Relaxed surfaces of Ni26ZnPt43Rh2Pd6 (P3)

Miller indices refer to the conventional cell with roughly a = 9.8 Å, c = 13.1 Å. A slab's termination, or an adsorbate's site, needn't be the most stable one. Unless it was free, the lattice is the bulk crystal's, which may come from another functional.

A (0001) slab (26 Ni, 6 Pd, 43 Pt, 2 Rh and 1 Zn atoms, net moment 1.1 μB), relaxed in r2SCAN with the first 26 atoms held:
78
Lattice="9.8391 0 0 -4.9196 8.5209 0 0 0 25.0754" pbc="T T F"
Pd 1.515 0.433 11.3
Pd 8.707 1.095 11.3
Pt 6.049 1.747 11.286
Pt 3.408 2.409 11.286
Pt 0.762 3.072 11.273
Pt -1.873 3.721 11.271
Pt 5.301 4.365 11.286
Pt 2.634 5.038 11.271
Rh 0 5.681 11.291
Pt -2.64 6.325 11.273
Pd 4.537 6.993 11.3
Pt 1.878 7.645 11.273
Pt -0.761 8.283 11.271
Pd 5.679 0.243 13.671
Pt 3.041 0.886 13.693
Pt 0.373 1.533 13.688
Pt 7.551 2.191 13.693
Rh 4.92 2.84 13.69
Pd 2.291 3.481 13.671
Pt -0.381 4.155 13.664
Pd 6.789 4.796 13.671
Pt 4.166 5.444 13.693
Pt 1.512 6.113 13.664
Pt -1.131 6.774 13.664
Pt -3.778 7.431 13.688
Pt 3.406 8.077 13.688
Pt 5.675 0.218 7.205
Pt 3.027 0.874 7.201
Pt 0.38 1.529 7.197
Pt 7.569 2.185 7.201
Pt 4.92 2.84 7.206
Pt 2.271 3.497 7.205
Pt -0.378 4.152 7.195
Pt 6.813 4.806 7.205
Pt 4.163 5.463 7.201
Pt 1.513 6.118 7.195
Pt -1.135 6.772 7.195
Pt -3.785 7.427 7.197
Pt 3.405 8.085 7.197
Ni 0 0 9.24
Ni 7.196 0.653 9.246
Ni 4.535 1.306 9.247
Ni 1.887 1.962 9.246
Ni -0.749 2.614 9.239
Ni 6.441 3.274 9.247
Ni 3.783 3.941 9.247
Ni 1.116 4.607 9.25
Ni -1.488 5.25 9.25
Ni 5.675 5.905 9.246
Ni 3.03 6.566 9.239
Ni 0.371 7.184 9.25
Ni -2.281 7.862 9.239
Ni 0 0 15.722
Ni 7.18 0.65 15.728
Ni 4.546 1.333 15.719
Ni 1.892 1.977 15.728
Ni -0.765 2.65 15.714
Ni 6.412 3.271 15.719
Ni 3.801 3.917 15.719
Ni 1.078 4.639 15.721
Ni -1.441 5.268 15.721
Ni 5.686 5.893 15.728
Ni 3.007 6.533 15.714
Ni 0.363 7.135 15.721
Ni -2.242 7.859 15.714
Pt 1.524 0.427 17.752
Pt 8.707 1.106 17.752
Pt 6.053 1.735 17.764
Pt 3.396 2.412 17.764
Pt 0.738 3.079 17.752
Pt -1.886 3.742 17.753
Pt 5.31 4.374 17.764
Pt 2.622 5.017 17.753
Pt -2.623 6.342 17.752
Pt 4.528 6.988 17.752
Pt 1.884 7.621 17.752
Pt -0.736 8.283 17.753
Zn 0 5.681 17.892

A (0001) slab (26 Ni, 6 Pd, 43 Pt, 2 Rh and 1 Zn atoms, net moment 0.9 μB), relaxed in r2SCAN with the first 26 atoms held:
78
Lattice="9.8391 0 0 -4.9196 8.5209 0 0 0 25.0103" pbc="T T F"
Pt 1.526 0.421 11.286
Pt 8.711 1.111 11.286
Pt 6.046 1.73 11.292
Pt 3.395 2.419 11.292
Pt 0.747 3.091 11.279
Pt -1.873 3.74 11.281
Pt 5.317 4.371 11.292
Pt 2.617 5.028 11.281
Pt -2.616 6.328 11.279
Pt 4.521 6.989 11.286
Pt 1.869 7.622 11.279
Pt -0.744 8.273 11.281
Zn 0 5.681 11.411
Pt 5.675 0.216 13.719
Pt 3.026 0.874 13.715
Pt 0.379 1.529 13.711
Pt 7.57 2.184 13.715
Pt 4.92 2.84 13.719
Pt 2.269 3.498 13.719
Pt -0.378 4.148 13.711
Pt 6.815 4.807 13.719
Pt 4.163 5.463 13.715
Pt 1.516 6.119 13.711
Pt -1.138 6.775 13.711
Pt -3.785 7.428 13.711
Pt 3.406 8.085 13.711
Pd 5.675 0.245 7.177
Pt 3.031 0.881 7.23
Pt 0.373 1.532 7.218
Pt 7.561 2.185 7.23
Pd 2.294 3.484 7.177
Pt -0.383 4.153 7.2
Pd 6.79 4.792 7.177
Pt 4.167 5.455 7.23
Pt 1.514 6.113 7.2
Pt -1.131 6.776 7.2
Pt -3.779 7.432 7.218
Pt 3.406 8.078 7.218
Rh 4.92 2.84 7.255
Ni 7.169 0.645 9.249
Ni 4.546 1.328 9.242
Ni 1.894 1.99 9.249
Ni -0.756 2.646 9.239
Ni 6.416 3.273 9.242
Ni 3.796 3.92 9.242
Ni 1.091 4.632 9.234
Ni -1.454 5.26 9.234
Ni 5.696 5.886 9.249
Ni 3.006 6.543 9.239
Ni 0.362 7.15 9.234
Ni -2.25 7.853 9.239
Ni 0 0 9.253
Ni 0 0 15.776
Ni 7.205 0.651 15.767
Ni 4.528 1.304 15.761
Ni 1.881 1.956 15.767
Ni -0.751 2.599 15.768
Ni 6.446 3.269 15.761
Ni 3.785 3.948 15.761
Ni 1.112 4.617 15.761
Ni -1.477 5.25 15.761
Ni 5.673 5.914 15.767
Ni 3.044 6.571 15.768
Ni 0.365 7.175 15.761
Ni -2.293 7.871 15.768
Pd 1.526 0.431 17.829
Pd 8.703 1.106 17.829
Pt 6.042 1.738 17.79
Pt 3.404 2.42 17.79
Pt 0.762 3.083 17.78
Pt -1.875 3.726 17.786
Pt 5.313 4.363 17.79
Pt 2.63 5.034 17.786
Rh 0 5.681 17.786
Pt -2.63 6.32 17.78
Pd 4.53 6.984 17.829
Pt 1.868 7.639 17.78
Pt -0.755 8.282 17.786
